Relaxed point defects in Ca2GeO4 (I4/mmm)

Each is one defect in a periodic cell, named by the atoms that it adds and removes. Nearby atoms may have rearranged, and its site needn't be the most stable one. Unless it was free, the lattice is the bulk crystal's, which may come from another functional.

One O vacancy (Ca18Ge9O35, charge +2), loosely relaxed in r2SCAN:
62
Lattice="-5.5954 -5.5954 -5.8535 -5.5954 5.5954 -5.8535 5.5954 -5.5954 -5.8535" pbc="T T T"
O -3.803 -3.807 -13.64
Ca -1.865 -9.324 -13.424
Ca -1.941 -5.598 -13.441
Ca -5.592 -1.948 -13.44
Ca -1.865 -1.871 -13.424
O -1.869 -7.458 -11.764
O -1.869 -3.739 -11.764
O -7.456 -1.874 -11.764
O -3.728 -1.873 -11.761
Ge -3.734 -7.455 -11.718
O -3.743 -5.597 -11.673
Ge -7.449 -3.74 -11.718
O -5.592 -3.741 -11.672
Ge -3.735 -3.74 -11.718
O 0.003 -9.402 -11.336
O 0.003 -1.794 -11.342
O -9.4 -0.002 -11.335
O -1.785 -0.003 -11.329
Ca -2.003 -9.184 -10.024
Ca -5.591 -5.597 -10.001
Ca -1.872 -5.598 -9.986
Ca -2 -2.012 -10.024
Ca -5.593 -1.876 -9.985
O 0.002 -7.248 -9.852
O 0.002 -3.944 -9.852
O -7.245 -0.001 -9.853
O -3.943 0 -9.852
O -7.485 -3.704 -9.824
O -3.7 -3.708 -9.823
O -1.785 -1.79 -7.787
O 1.79 -1.789 -7.787
O -1.785 1.783 -7.786
O -2.187 -5.598 -7.719
O 2.193 -5.598 -7.718
O -5.593 -2.188 -7.719
O -5.592 2.183 -7.72
Ca -3.725 -3.729 -7.57
Ca 0.004 -3.653 -7.586
Ca -3.647 -0.003 -7.587
Ca -3.725 3.724 -7.57
Ca 0.002 -0.001 -7.441
O 0.004 -5.598 -6.196
O -5.591 -0.003 -6.194
Ge -1.849 -5.598 -5.876
Ge 1.857 -5.597 -5.874
O -1.86 -3.726 -5.911
O 1.868 -3.726 -5.911
Ge -5.592 -1.855 -5.875
O -3.721 -1.863 -5.909
Ge -1.855 -1.86 -5.865
Ge -5.592 1.85 -5.876
O -3.72 1.858 -5.91
O 0.003 -1.857 -5.82
O -1.847 -0.002 -5.816
Ca -3.584 -3.591 -4.172
Ca -3.586 3.586 -4.172
Ca 0.003 -3.723 -4.132
Ca -3.718 -0.002 -4.131
O -1.888 -1.895 -3.97
O 1.893 -1.893 -3.97
O 0.001 -0.001 -1.878
Ge 0.002 -0.002 -0.093

One O vacancy (Ca18Ge9O35, charge +1, atomic moments summing to 0.6 μB), loosely relaxed in r2SCAN:
62
Lattice="-5.5954 -5.5954 -5.8535 -5.5954 5.5954 -5.8535 5.5954 -5.5954 -5.8535" pbc="T T T"
O -3.798 -3.803 -13.637
Ca -1.828 -9.36 -13.4
Ca -1.93 -5.597 -13.435
Ca -5.591 -1.935 -13.435
Ca -1.829 -1.835 -13.4
O -1.873 -7.453 -11.751
O -1.873 -3.743 -11.752
O -7.449 -1.878 -11.751
O -3.735 -1.878 -11.75
O -3.747 -5.597 -11.677
O -5.592 -3.748 -11.677
Ge -3.736 -3.741 -11.72
Ge 0.003 -0.002 -11.642
O 0.003 -9.331 -11.445
O 0.003 -1.864 -11.448
O -9.327 -0.002 -11.448
O -1.858 -0.003 -11.442
Ca -1.979 -9.21 -10.02
Ca -1.866 -5.597 -9.994
Ca -1.978 -1.987 -10.021
Ca -5.592 -1.871 -9.993
O -3.707 -7.482 -9.818
O 0.002 -7.26 -9.841
O 0.002 -3.932 -9.841
O -7.477 -3.711 -9.818
O -3.707 -3.714 -9.818
O -7.258 -0.002 -9.842
O -3.93 -0.001 -9.841
O -1.792 -1.796 -7.783
O 1.798 -1.797 -7.783
O -1.791 1.791 -7.783
O -2.106 -5.597 -7.744
O 2.114 -5.597 -7.743
O -5.591 -2.112 -7.743
O -5.592 2.108 -7.744
Ca 0.003 -3.664 -7.581
Ca -3.659 -0.002 -7.582
Ca -3.761 -3.766 -7.547
Ca 0.003 -0.003 -7.495
Ca -3.761 3.762 -7.547
O 0.003 -5.597 -6.151
O -5.592 -0.002 -6.15
Ge -1.847 -5.597 -5.879
Ge 1.854 -5.598 -5.877
O -1.854 -3.722 -5.898
O 1.861 -3.722 -5.897
Ge -5.592 -1.852 -5.878
O -3.716 -1.858 -5.897
Ge -1.853 -1.858 -5.866
Ge 1.859 -1.858 -5.866
Ge -5.592 1.848 -5.878
O -3.716 1.853 -5.896
Ge -1.853 1.854 -5.866
O 0.003 -1.852 -5.823
O -1.842 -0.002 -5.822
Ca -3.609 -3.616 -4.167
Ca -3.61 3.611 -4.168
Ca 0.002 -3.729 -4.14
Ca -3.723 -0.002 -4.139
Ca 0.004 -0.003 -4.123
O -1.882 -1.889 -3.964
O 0.001 -0.002 -1.803

One Ca vacancy (Ca17Ge9O36, charge -2), relaxed in r2SCAN:
62
Lattice="-5.5954 -5.5954 -5.8535 -5.5954 5.5954 -5.8535 5.5954 -5.5954 -5.8535" pbc="T T T"
O -3.541 -7.647 -13.616
O -3.542 -3.542 -13.614
Ca -1.867 -5.597 -13.41
Ca -5.594 -1.869 -13.411
Ca -1.871 -1.876 -13.425
O -3.653 -5.596 -11.803
O -5.595 -3.653 -11.804
Ge -3.746 -3.748 -11.773
Ge 0.001 -7.46 -11.658
Ge 0.001 -3.735 -11.655
Ge -7.457 -0.002 -11.657
Ge -3.732 -0.002 -11.658
O -1.857 -7.47 -11.612
O -1.856 -3.724 -11.611
O -7.469 -1.859 -11.608
O -3.719 -1.859 -11.606
O 0.003 -5.597 -11.446
O -5.594 -0.002 -11.447
Ca -1.964 -5.598 -9.999
Ca -5.594 -1.969 -9.999
Ca -1.779 -1.78 -9.964
O -0.001 0.001 -9.971
O -0.001 -7.669 -9.776
O -3.828 -3.832 -9.84
O -0.002 -3.528 -9.773
O -7.663 0.001 -9.775
O -3.526 0.003 -9.775
O -2.056 -2.053 -7.761
O -2.054 2.054 -7.76
O -1.703 -5.599 -7.717
O 1.702 -5.601 -7.717
O -5.592 -1.702 -7.718
O -5.594 1.703 -7.716
Ca -3.721 -3.726 -7.572
Ca -0.001 -3.731 -7.557
Ca 3.721 -3.723 -7.572
Ca -3.728 -0.001 -7.557
Ca -3.725 3.722 -7.571
O -3.718 -5.596 -6.011
O 3.719 -5.597 -6.017
O -5.596 -3.72 -6.018
O 0.001 -1.945 -5.953
O -1.945 -0.002 -5.951
O -5.596 3.716 -6.01
Ge -1.848 -1.85 -5.92
Ge 1.848 -1.85 -5.921
Ge -1.848 1.847 -5.919
O -1.871 -3.74 -5.76
O 1.875 -3.74 -5.763
O -3.737 -1.879 -5.755
O -3.738 1.874 -5.754
Ca 0.001 -0.003 -4.271
Ca -3.814 -3.817 -4.11
Ca 3.814 -3.816 -4.11
Ca 0.002 -3.63 -4.146
Ca -3.628 -0.002 -4.145
Ca -3.815 3.815 -4.111
O -1.765 -1.768 -3.988
O 1.768 -1.771 -3.988
O -1.764 1.763 -3.987
O 0.004 -0.007 -1.993
Ge 0 -0.002 -0.117

One Ge vacancy (Ca18Ge8O36, charge -4), loosely relaxed in r2SCAN:
62
Lattice="-5.5954 -5.5954 -5.8535 -5.5954 5.5954 -5.8535 5.5954 -5.5954 -5.8535" pbc="T T T"
O -5.592 -5.598 -15.388
O -7.423 -3.765 -13.603
O -3.761 -3.757 -13.601
Ca -1.884 -5.595 -13.412
Ca -5.594 -1.879 -13.413
Ca -1.656 -1.658 -13.361
O -0.001 -9.248 -11.702
Ge -0.001 -7.463 -11.705
O -1.874 -7.414 -11.707
O -3.722 -5.595 -11.71
O -1.874 -3.772 -11.704
O -5.596 -3.722 -11.703
Ge -3.715 -3.715 -11.705
O -7.418 -1.874 -11.716
O -3.779 -1.874 -11.704
O -5.596 0.001 -11.7
Ge -3.728 -0.001 -11.704
O -1.943 -0.003 -11.706
Ca -9.526 -1.662 -10.053
Ca -1.643 -1.656 -10.053
Ca -1.88 -5.594 -10.002
Ca -5.599 -1.881 -10.002
O -0.002 -7.404 -9.787
O -3.762 -3.763 -9.812
O 0.005 -3.782 -9.789
O -7.425 -0.01 -9.788
O -3.774 0.003 -9.786
O -1.812 -5.588 -7.774
O 1.819 -5.597 -7.772
O -5.594 -1.821 -7.773
O -5.6 1.816 -7.775
O -1.834 -1.839 -7.746
O 1.835 -1.837 -7.748
Ca 0 -3.717 -7.559
Ca -3.712 -0.004 -7.558
Ca -3.948 -3.937 -7.508
Ca 3.94 -3.94 -7.506
Ca -3.948 3.943 -7.508
Ca 0 -0.002 -7.437
O -3.653 -5.596 -5.86
Ge -1.867 -5.595 -5.856
O 1.823 -3.722 -5.854
Ge -1.881 -1.881 -5.852
O 0 -1.877 -5.855
Ge 1.881 -1.88 -5.854
O -3.722 -1.818 -5.852
O -5.598 0.001 -5.859
O -1.871 0 -5.851
O -3.722 1.816 -5.861
Ge -5.595 1.868 -5.856
Ge -1.88 1.879 -5.856
O -5.591 3.653 -5.854
O -1.822 -3.722 -5.845
Ca 0.001 -0.002 -4.27
Ca -3.942 -3.948 -4.2
Ca 3.943 -3.944 -4.199
Ca 0.002 -3.715 -4.149
Ca -3.714 0 -4.149
O -1.832 -1.832 -3.958
O 1.831 -1.835 -3.959
O -1.842 1.843 -3.96
O -0.004 0.003 -2.172

One Ge vacancy (Ca18Ge8O36, charge -3, atomic moments summing to 0.9 μB), loosely relaxed in r2SCAN:
62
Lattice="-5.5954 -5.5954 -5.8535 -5.5954 5.5954 -5.8535 5.5954 -5.5954 -5.8535" pbc="T T T"
O -7.419 -3.771 -13.61
O -3.765 -3.763 -13.606
Ca -1.885 -5.595 -13.413
Ca -5.594 -1.883 -13.414
Ca -1.702 -1.702 -13.354
O 0 -9.261 -11.704
Ge 0 -7.464 -11.706
O -1.878 -7.421 -11.707
O -3.732 -5.595 -11.709
O -1.878 -3.766 -11.703
O -5.596 -3.733 -11.703
Ge -3.721 -3.72 -11.705
O -7.422 -1.878 -11.718
O -3.774 -1.878 -11.704
O -5.596 0.002 -11.699
Ge -3.727 -0.001 -11.705
O -1.93 -0.003 -11.707
Ca -9.483 -1.704 -10.06
Ca -1.697 -1.703 -10.061
Ca -1.882 -5.595 -10.001
Ca -5.599 -1.884 -10.001
O -0.002 -7.423 -9.792
O -3.766 -3.769 -9.806
O 0.006 -3.765 -9.793
O -7.438 -0.011 -9.793
O -3.759 0.002 -9.791
O 0.002 -0.003 -9.58
O -1.827 -5.586 -7.768
O 1.832 -5.597 -7.767
O -5.593 -1.839 -7.768
O -1.832 -1.835 -7.752
O 1.831 -1.831 -7.754
O -5.601 1.836 -7.77
Ca -0.001 -3.714 -7.56
Ca -3.711 -0.003 -7.56
Ca -3.897 -3.891 -7.502
Ca 3.894 -3.895 -7.5
Ca -3.898 3.896 -7.5
Ca -0.001 -0.001 -7.447
O -3.665 -5.595 -5.86
Ge -1.869 -5.596 -5.855
O 1.828 -3.718 -5.854
Ge -1.875 -1.875 -5.851
O 0 -1.865 -5.855
Ge 1.875 -1.875 -5.854
O -3.718 -1.824 -5.851
O -5.599 0 -5.859
O -1.86 -0.001 -5.852
O -3.717 1.822 -5.863
Ge -5.595 1.869 -5.855
Ge -1.875 1.874 -5.856
O -5.593 3.665 -5.853
O -1.827 -3.718 -5.844
Ca 0.002 -0.002 -4.26
Ca -3.894 -3.9 -4.208
Ca 3.894 -3.897 -4.207
Ca 0.002 -3.712 -4.147
Ca -3.712 0.001 -4.147
O -1.827 -1.826 -3.952
O 1.827 -1.829 -3.953
O -1.837 1.836 -3.955
O -0.002 0.003 -2.131

One interstitial O atom (Ca18Ge9O37, charge -2), loosely relaxed in r2SCAN:
64
Lattice="-5.5954 -5.5954 -5.8535 -5.5954 5.5954 -5.8535 5.5954 -5.5954 -5.8535" pbc="T T T"
O -5.455 -5.479 -15.682
O -3.607 -7.32 -13.589
O -3.586 -3.733 -13.557
Ca -1.863 -9.324 -13.417
Ca -5.575 -5.558 -13.44
Ca -1.865 -5.533 -13.388
Ca -5.572 -1.904 -13.439
Ca -1.863 -1.929 -13.388
O -5.618 -3.731 -11.954
O -1.865 -7.482 -11.557
O -3.73 -5.595 -11.592
O -0.001 -5.595 -11.597
Ge -3.77 -3.732 -11.641
Ge 0.041 -3.732 -11.642
O -3.728 -1.868 -11.6
O -0.003 -1.869 -11.6
O -1.865 0.02 -11.56
O -1.865 -3.732 -11.533
O -7.458 -1.89 -11.466
Ca -9.285 -1.841 -9.98
Ca -5.634 -1.839 -9.98
Ca -1.863 -5.562 -9.911
Ca -1.865 -1.901 -9.912
O -7.463 0.141 -9.862
O 0.138 -7.581 -9.828
O -4.258 -3.726 -9.835
O 0.529 -3.73 -9.836
O -3.869 0.117 -9.829
O -1.865 -3.733 -8.783
O -1.864 1.863 -7.779
O -1.866 -6.126 -7.731
O 1.983 -5.735 -7.737
Ca -3.695 -3.729 -7.654
Ca -0.034 -3.728 -7.655
O -5.717 -1.73 -7.736
O -1.868 -1.34 -7.731
O -5.739 1.863 -7.704
Ca -3.751 0.039 -7.585
Ca -3.755 3.689 -7.585
O -3.706 1.864 -6.099
O -3.728 -5.596 -5.969
O -0.002 -5.592 -5.967
O -5.617 -3.731 -6.001
O -1.866 -3.732 -6.032
O 1.889 -3.731 -6.006
O -3.728 -1.867 -5.968
O -0.002 -1.87 -5.972
Ge -1.865 -5.637 -5.924
Ge 1.865 -5.596 -5.857
Ge -5.595 -1.865 -5.855
Ge 1.864 -1.865 -5.855
Ge -1.865 -1.827 -5.924
Ge -1.864 1.864 -5.856
O -1.862 0.022 -5.616
Ca -3.668 -3.731 -4.178
Ca -0.064 -3.732 -4.177
Ca 3.731 -3.732 -4.149
Ca -3.687 -0.022 -4.125
Ca -0.039 -0.021 -4.124
O -1.864 -2.007 -4.009
O 1.722 -1.99 -3.975
O -1.866 1.861 -3.933
O -0.119 -0.137 -1.883
Ge 0 -0.002 -0.003

One interstitial O atom (Ca18Ge9O37, charge -1, atomic moments summing to 0.9 μB), loosely relaxed in r2SCAN:
64
Lattice="-5.5954 -5.5954 -5.8535 -5.5954 5.5954 -5.8535 5.5954 -5.5954 -5.8535" pbc="T T T"
O -5.5 -5.553 -15.666
O -7.46 -3.704 -13.654
O -3.597 -7.45 -13.588
O -3.55 -3.73 -13.573
Ca -5.573 -5.581 -13.426
Ca -1.868 -5.577 -13.408
Ca -5.6 -1.872 -13.434
Ca -1.864 -1.91 -13.409
O -5.612 -3.725 -11.942
O -0.072 -9.331 -11.738
Ge -3.723 -7.463 -11.692
Ge -0.008 -7.462 -11.691
O -3.742 -5.603 -11.704
Ge -3.761 -3.739 -11.68
Ge -3.733 -0.011 -11.7
Ge 0.002 -0.01 -11.699
O -7.458 -1.882 -11.564
O -3.75 -1.876 -11.648
O 0.019 -1.875 -11.646
O -1.866 -0.022 -11.615
O -1.866 -7.409 -11.488
O -1.865 -3.716 -11.455
Ca -9.287 -1.888 -9.997
Ca -5.635 -1.886 -9.995
Ca -1.865 -1.789 -9.996
Ca -1.863 -5.503 -9.931
O -4.143 -3.806 -9.85
O 0.414 -3.811 -9.851
O 0.174 -7.504 -9.814
O -3.827 0.038 -9.813
O -7.463 0.063 -9.841
O -1.865 -3.458 -8.572
O -1.866 -1.447 -7.753
O -1.866 -5.94 -7.75
O 1.952 -5.649 -7.736
O -5.727 -1.852 -7.734
O -5.772 1.866 -7.72
Ca -3.841 -3.763 -7.607
Ca 0.111 -3.764 -7.609
Ca 3.733 -3.745 -7.576
Ca -3.752 0.016 -7.572
Ca -3.725 3.723 -7.581
O -3.711 1.871 -6.087
O -3.732 -1.903 -5.984
O 0 -1.907 -5.988
O -3.732 -5.576 -5.931
Ge -1.865 -5.61 -5.894
O 0.001 -5.572 -5.934
O -1.868 -3.734 -5.92
O 1.938 -3.736 -5.887
Ge -1.865 -1.865 -5.903
O -5.584 -0.006 -5.854
Ge -1.864 1.858 -5.893
Ge -5.563 1.858 -5.827
O -1.863 0.006 -5.741
Ca -3.682 -3.735 -4.16
Ca -0.049 -3.739 -4.161
Ca 3.731 -3.736 -4.159
Ca -3.683 -0.035 -4.149
Ca -0.042 -0.035 -4.149
O -1.863 -1.933 -4
O 1.688 -1.912 -3.961
O -1.865 1.85 -3.979
O -0.083 -0.054 -1.882

One interstitial Ca atom (Ca19Ge9O36, charge +2), loosely relaxed in r2SCAN:
64
Lattice="-5.5954 -5.5954 -5.8535 -5.5954 5.5954 -5.8535 5.5954 -5.5954 -5.8535" pbc="T T T"
O -5.579 -5.562 -15.685
O -3.682 -7.456 -13.622
Ca -1.865 -5.591 -13.484
O -3.508 -3.738 -13.53
Ca -1.863 -1.877 -13.485
Ca -5.601 -5.582 -13.417
Ca -5.6 -1.884 -13.415
O -5.57 -3.731 -11.804
O -0.045 -9.326 -11.696
O -1.865 -7.537 -11.744
O -3.687 -5.603 -11.674
O -0.042 -5.603 -11.672
Ge -3.696 -3.732 -11.653
Ge -0.034 -3.732 -11.651
O -3.685 -1.861 -11.69
O -0.043 -1.861 -11.688
O -7.461 -1.845 -11.657
O -1.865 -3.731 -11.188
Ca -1.865 -6.035 -10.095
Ca -1.866 -1.427 -10.097
Ca -9.311 -1.871 -10.041
Ca -5.61 -1.871 -10.042
O -7.461 0.217 -9.931
O 0.008 -7.505 -9.827
O -7.462 -3.728 -9.846
O -3.745 0.034 -9.83
O -3.954 -3.724 -9.739
O 0.225 -3.724 -9.737
Ca -1.865 -3.73 -8.802
O -1.863 -5.817 -7.867
O -1.865 -1.644 -7.866
O 1.914 -5.594 -7.771
O -5.643 -1.861 -7.769
O -1.863 1.861 -7.756
O -5.816 1.858 -7.675
Ca 3.73 -3.734 -7.585
Ca -3.726 0.013 -7.561
Ca -3.724 3.712 -7.56
Ca -4.163 -3.728 -7.508
Ca 0.435 -3.728 -7.505
O -1.862 -3.731 -6.405
Ge -1.864 -5.567 -5.955
Ge -1.865 -1.894 -5.953
O -3.756 1.864 -5.952
O -3.734 -5.571 -5.933
O 0.006 -5.574 -5.929
Ge 1.86 -5.602 -5.874
O 3.731 -5.519 -5.887
Ge -5.589 -1.861 -5.871
O -3.735 -1.892 -5.926
O 0.005 -1.888 -5.926
Ge 1.859 -1.861 -5.872
Ge -1.865 1.863 -5.874
O 1.909 -3.731 -5.838
O -1.866 -0.022 -5.794
Ca 3.731 -3.734 -4.163
Ca -3.716 0.009 -4.187
Ca -0.015 0.01 -4.188
Ca -3.716 -3.732 -4.119
Ca -0.012 -3.73 -4.118
O -1.864 -2.089 -4.076
O 1.857 -1.907 -3.974
O -0.048 0.001 -1.918
Ge 0.006 -0.006 -0.021

One interstitial Ge atom (Ca18Ge10O36, charge +4), loosely relaxed in r2SCAN:
64
Lattice="-5.5954 -5.5954 -5.8535 -5.5954 5.5954 -5.8535 5.5954 -5.5954 -5.8535" pbc="T T T"
O -5.543 -5.541 -15.694
Ca -1.866 -9.323 -13.494
O -3.514 -3.736 -13.534
Ca -1.865 -5.673 -13.409
Ca -5.509 -5.567 -13.408
Ca -5.495 -1.894 -13.411
Ca -1.867 -1.792 -13.409
O -7.461 -1.809 -12.006
O -1.865 -7.642 -11.79
Ge -7.46 -3.727 -11.808
O -3.656 -5.61 -11.661
O -0.073 -5.611 -11.657
O -5.551 -3.725 -11.728
Ge -3.712 -3.731 -11.696
Ge -0.019 -3.732 -11.695
O -3.639 -1.852 -11.671
O -0.09 -1.852 -11.672
Ge -7.459 -0.017 -11.533
O -1.865 -3.744 -11.188
Ca -1.866 -6.219 -10.103
Ca -1.864 -1.239 -10.104
Ca -1.863 -9.325 -10.045
Ca -5.601 -5.584 -10.006
Ca -5.59 -1.876 -10
O -7.461 -3.722 -9.943
O 0.046 -7.524 -9.838
O -3.781 0.052 -9.839
O -3.737 -3.722 -9.724
O 0.007 -3.719 -9.724
O -7.457 -0.217 -9.747
Ge -1.865 -3.726 -9.282
O -1.864 -5.127 -8.165
O -1.867 -2.324 -8.159
O -5.57 -5.587 -7.762
O 1.843 -5.583 -7.762
O -5.568 -1.871 -7.757
O 1.842 -1.874 -7.758
O -1.864 1.843 -7.81
O -5.812 1.858 -7.679
Ca -3.818 0.026 -7.555
Ca -3.829 3.702 -7.557
Ca -3.878 -3.733 -7.439
Ca 0.148 -3.731 -7.438
O -1.868 -0.057 -6.11
Ge -5.56 -5.569 -5.899
O -3.671 -5.631 -5.946
O -0.057 -5.635 -5.949
Ge 1.832 -5.569 -5.898
O 3.731 -5.407 -5.935
Ge -5.559 -1.892 -5.896
Ge 1.829 -1.893 -5.896
O -3.669 -1.839 -5.942
O -0.061 -1.833 -5.95
O -3.775 1.871 -5.874
O -5.491 -3.731 -5.83
O 1.758 -3.731 -5.823
O -1.86 -3.737 -5.658
Ge -1.864 -1.86 -5.676
Ca -3.725 0.013 -4.153
Ca -3.783 -3.734 -4.088
Ca 0.055 -3.733 -4.083
Ca -3.735 3.719 -4.148
O 1.816 -1.923 -3.984
O -1.863 -1.671 -3.888

One interstitial Ge atom (Ca18Ge10O36, charge +2), loosely relaxed in r2SCAN:
64
Lattice="-5.5954 -5.5954 -5.8535 -5.5954 5.5954 -5.8535 5.5954 -5.5954 -5.8535" pbc="T T T"
O -5.556 -5.384 -15.639
O -3.612 -7.472 -13.73
O -3.722 -3.716 -13.68
Ca -5.654 -1.867 -13.494
Ca -1.775 -1.87 -13.456
Ca -1.857 -9.292 -13.444
Ca -1.862 -5.638 -13.444
Ca -5.584 -5.208 -13.377
O -7.54 -1.867 -11.856
O -1.882 -3.879 -11.759
Ge -3.718 -3.732 -11.818
O -5.589 -3.557 -11.791
O -3.559 -1.867 -11.819
O -5.589 -0.178 -11.788
O -1.949 -7.463 -11.715
O -3.875 -5.564 -11.692
Ge -0.024 -3.729 -11.681
Ge -0.024 -0.008 -11.68
O 0.11 -1.869 -11.446
Ca -1.839 -9.283 -10.076
Ca -1.84 -5.638 -10.074
Ca -8.994 -1.869 -10.12
Ca -5.742 -1.869 -10.027
Ge -2.704 -1.868 -10.006
O -0.108 -7.455 -9.857
O -7.404 -3.685 -9.871
O -3.815 -3.474 -9.866
O -3.821 -0.271 -9.861
O -7.405 -0.054 -9.87
O 0.032 -3.955 -9.787
Ca -0.31 -1.872 -9.021
O -1.903 -5.576 -7.814
O 1.882 -5.607 -7.821
O -5.616 -1.875 -7.771
O -2.233 -1.865 -7.801
O -1.908 1.84 -7.816
O -5.586 1.99 -7.727
Ca -3.807 3.73 -7.626
Ca 0.017 -4.125 -7.522
Ca -3.772 -3.728 -7.542
Ca -3.771 -0.004 -7.54
O -0.055 -1.869 -6.461
Ge 1.879 -5.598 -5.959
Ge 1.773 -1.868 -5.97
O -5.598 -0.014 -5.964
Ge -1.888 -5.597 -5.919
O -3.736 -5.539 -5.853
O 3.714 -5.446 -5.893
O -5.593 -3.721 -5.948
O -1.783 -3.747 -5.895
Ge -5.617 -1.867 -5.886
Ge -1.864 -1.867 -5.93
O -1.779 0.013 -5.896
Ge -1.889 1.864 -5.918
O 1.719 -3.767 -5.819
O -3.735 1.802 -5.845
O -3.728 -1.866 -5.711
Ca -3.737 -3.74 -4.21
Ca -3.742 0.001 -4.209
Ca -0.067 -3.703 -4.146
O -1.65 -1.866 -4.053
O 1.61 -1.861 -4.085
Ca -0.062 -0.027 -4.147
O -0.001 -0.125 -1.872

One interstitial Ge atom (Ca18Ge10O36, charge +3, atomic moments summing to 0.8 μB), loosely relaxed in r2SCAN:
64
Lattice="-5.5954 -5.5954 -5.8535 -5.5954 5.5954 -5.8535 5.5954 -5.5954 -5.8535" pbc="T T T"
O -5.457 -5.53 -15.682
Ca -1.863 -9.318 -13.485
O -3.535 -3.734 -13.544
Ca -1.866 -5.659 -13.417
Ca -5.551 -5.587 -13.368
Ca -5.396 -1.904 -13.433
Ca -1.866 -1.825 -13.42
O -7.46 -1.804 -12.25
O -1.864 -7.569 -11.833
Ge -7.46 -3.7 -11.817
O -5.564 -3.647 -11.778
O -3.786 -5.624 -11.663
Ge -3.718 -3.743 -11.698
Ge -0.012 -3.743 -11.7
O -3.53 -1.87 -11.624
O -0.199 -1.87 -11.625
Ge -7.461 -0.078 -11.575
O -1.865 -4.016 -11.309
Ca -1.864 -6.154 -10.093
Ca -1.862 -9.244 -10.034
Ca -5.553 -1.878 -9.985
O -7.459 -3.534 -9.942
O -0.04 -7.554 -9.827
O -3.829 -3.733 -9.77
O 0.098 -3.733 -9.771
Ca -1.865 -1.039 -9.845
O -7.461 -0.266 -9.785
O -3.869 0.066 -9.828
Ge -1.864 -3.578 -9.435
O -1.864 -4.934 -8.256
O 1.911 -5.643 -7.763
O -5.531 -1.864 -7.756
O 1.801 -1.866 -7.756
O -1.862 1.598 -7.815
O -1.864 -1.896 -7.731
O -5.793 1.862 -7.691
Ca -3.927 3.693 -7.581
Ca -3.838 -3.738 -7.457
Ca 0.108 -3.737 -7.458
Ca -3.774 0.008 -7.515
O -3.694 -5.696 -5.998
O -0.036 -5.697 -5.998
Ge -5.583 -5.591 -5.882
Ge 1.853 -5.59 -5.882
O -5.506 -3.746 -5.875
O 1.776 -3.747 -5.874
Ge -5.552 -1.901 -5.894
Ge 1.823 -1.901 -5.894
O -3.761 1.948 -5.926
O 3.731 -5.371 -5.837
O -1.864 -3.832 -5.762
O -3.703 -1.886 -5.827
Ge -1.865 -1.889 -5.809
O -0.027 -1.887 -5.824
O -5.539 -0.029 -5.809
O -1.864 0.003 -5.774
Ca -3.691 -0.007 -4.172
Ca -0.038 -0.008 -4.172
Ca -3.733 -3.726 -4.12
Ca 0.004 -3.725 -4.12
Ca -3.772 3.715 -4.132
O 1.907 -1.958 -3.974
O -1.867 -1.905 -3.942
O -0.045 -0.048 -1.91

O in place of one Ca atom (Ca17Ge9O37, charge -2), loosely relaxed in r2SCAN:
63
Lattice="-5.5954 -5.5954 -5.8535 -5.5954 5.5954 -5.8535 5.5954 -5.5954 -5.8535" pbc="T T T"
O -5.66 -4.964 -14.884
O -7.665 -3.489 -13.576
O -3.515 -3.497 -13.57
Ca -1.849 -9.329 -13.379
Ca -1.864 -5.602 -13.386
Ca -5.598 -1.867 -13.37
Ca -9.269 -1.847 -13.415
Ca -1.918 -1.839 -13.411
O -3.616 -5.595 -11.776
Ge -3.739 -3.751 -11.753
O -5.594 -3.68 -11.751
Ge -3.746 -7.441 -11.746
Ge 0 -3.731 -11.697
O -0.004 -9.38 -11.592
O -1.853 -7.496 -11.59
Ge -0.001 -7.484 -11.613
O -0.003 -5.608 -11.593
O -1.847 -3.701 -11.597
O -7.447 -1.855 -11.596
O -3.747 -1.855 -11.585
Ge -7.459 0.006 -11.63
Ge -3.736 0.003 -11.618
O -5.598 0.003 -11.437
Ca -5.601 -5.584 -10.123
Ca -1.891 -5.592 -9.98
Ca -5.593 -1.967 -9.977
O 0.055 -0.482 -9.993
Ca -1.877 -1.879 -9.931
O -3.823 -7.352 -9.817
O -3.79 -3.807 -9.821
O 0.012 -3.619 -9.795
O -0.003 -7.453 -9.734
O -7.666 -0.033 -9.749
O -3.557 -0.024 -9.737
O -5.629 -5.444 -7.844
O -1.709 -5.584 -7.687
O 1.75 -5.589 -7.678
O -2.059 -2.084 -7.722
O 2.056 -2.082 -7.724
O -5.593 -1.891 -7.677
O -5.604 1.669 -7.743
Ca -3.756 -3.716 -7.534
Ca -0.001 -3.71 -7.541
Ca -3.735 -0.008 -7.527
O -5.585 3.712 -6.14
O -3.727 -5.593 -6.001
O 3.735 -5.61 -5.916
Ge -1.852 -1.85 -5.886
O 0.001 -1.923 -5.922
O -1.975 -0.002 -5.923
Ge -1.85 1.839 -5.909
O -3.746 1.874 -5.766
O -1.863 -3.739 -5.705
O 1.863 -3.74 -5.715
O -3.744 -1.904 -5.726
Ca -0.001 -3.623 -4.126
Ca -3.699 -0.006 -4.128
Ca -3.675 3.665 -4.082
Ca -3.807 -3.807 -4.032
Ca 3.754 -3.759 -4.049
O -1.765 -1.752 -3.961
O -1.817 1.8 -3.971
Ge 0.003 -0.03 -0.149
